Relaxed crystal structures

Mo2Mn2CuAl2B2 (Cmmm), relaxed in r2SCAN:
{"group": "Cmmm", "cell": {"a": 3.074, "b": 22.614, "c": 3.157}, "sites": [["Cu", "2a", 0, 0, 0], ["Mn", "4j", 0, 0.4412, 0.5], ["Al", "4i", 0, 0.1243, 0], ["Mo", "4j", 0, 0.3044, 0.5], ["B", "4i", 0, 0.2285, 0]]}

Mo2Mn2ZnAl2B2 (Cmmm), relaxed in r2SCAN:
{"group": "Cmmm", "cell": {"a": 3.066, "b": 23.01, "c": 3.152}, "sites": [["Zn", "2a", 0, 0, 0], ["Mn", "4j", 0, 0.4376, 0.5], ["Al", "4i", 0, 0.1256, 0], ["Mo", "4j", 0, 0.3034, 0.5], ["B", "4i", 0, 0.2287, 0]]}

Mo2Mn4Zn3Al2B2 (Cmmm), relaxed in r2SCAN:
{"group": "Cmmm", "cell": {"a": 3.067, "b": 34.843, "c": 3.153}, "sites": [["Zn", "2a", 0, 0, 0], ["Mn", "4j", 0, 0.4577, 0.5], ["Zn", "4i", 0, 0.0842, 0], ["Mn", "4j", 0, 0.3743, 0.5], ["Al", "4i", 0, 0.1689, 0], ["Mo", "4j", 0, 0.2855, 0.5], ["B", "4i", 0, 0.2361, 0]]}

Mo2Mn4Zn5Al2B2 (Cmmm), relaxed in r2SCAN:
{"group": "Cmmm", "cell": {"a": 3.061, "b": 40.825, "c": 3.153}, "sites": [["Zn", "2a", 0, 0, 0], ["Mn", "4j", 0, 0.4637, 0.5], ["Zn", "4i", 0, 0.0722, 0], ["Mn", "4j", 0, 0.3921, 0.5], ["Zn", "4i", 0, 0.1442, 0], ["Al", "4j", 0, 0.3199, 0.5], ["Mo", "4i", 0, 0.2197, 0], ["B", "4j", 0, 0.262, 0.5]]}

Mo2Mn4Zn3Ga2Al2B2 (Cmmm), relaxed in r2SCAN:
{"group": "Cmmm", "cell": {"a": 3.084, "b": 40.058, "c": 3.208}, "sites": [["Zn", "2a", 0, 0, 0], ["Mn", "4j", 0, 0.4638, 0.5], ["Zn", "4i", 0, 0.072, 0], ["Mn", "4j", 0, 0.3912, 0.5], ["Ga", "4i", 0, 0.143, 0], ["Al", "4j", 0, 0.32, 0.5], ["Mo", "4i", 0, 0.2193, 0], ["B", "4j", 0, 0.2619, 0.5]]}

Mo2Mn4Zn4GaAl2B2 (Cmmm), relaxed in r2SCAN:
{"group": "Cmmm", "cell": {"a": 3.074, "b": 40.303, "c": 3.175}, "sites": [["Ga", "2a", 0, 0, 0], ["Mn", "4j", 0, 0.4643, 0.5], ["Zn", "4i", 0, 0.0717, 0], ["Mn", "4j", 0, 0.3928, 0.5], ["Zn", "4i", 0, 0.1437, 0], ["Al", "4j", 0, 0.3205, 0.5], ["Mo", "4i", 0, 0.2195, 0], ["B", "4j", 0, 0.2621, 0.5]]}
